Relaxed point defects in LaYPd4 (Cmcm)

Each is one defect in a periodic cell, named by the atoms that it adds and removes. Nearby atoms may have rearranged, and its site needn't be the most stable one. Unless it was free, the lattice is the bulk crystal's, which may come from another functional.

One interstitial H atom (HLa4Pd16Y4), relaxed in r2SCAN with the lattice free:
25
Lattice="0 0 -11.8256 -4.2518 0.0043 -17.7384 -2.1357 9.795 0" pbc="T T T"
Pd -4.257 2.939 -26.736
Pd -4.251 0.039 -26.612
Pd -4.253 0.028 -23.665
Pd -4.245 2.936 -23.538
Pd -4.245 2.936 -20.822
Pd -4.253 0.028 -20.695
La -2.125 1.602 -19.227
Y -4.26 5.382 -19.224
Pd -4.262 8.358 -19.224
Pd -4.251 0.039 -17.748
Pd -4.257 2.939 -17.624
Pd -2.124 1.491 -16.267
Y -2.123 4.406 -16.267
La -4.271 8.283 -16.267
La -2.125 1.602 -13.308
Y -4.26 5.382 -13.311
Pd -4.262 8.358 -13.31
Pd -2.135 6.932 -12.105
Pd -2.127 1.494 -10.355
Y -2.127 4.413 -10.355
H -2.142 6.703 -10.355
La -4.254 8.282 -10.355
Pd -2.135 6.932 -8.604
Pd -2.135 6.892 -5.955
Pd -2.135 6.892 -2.928
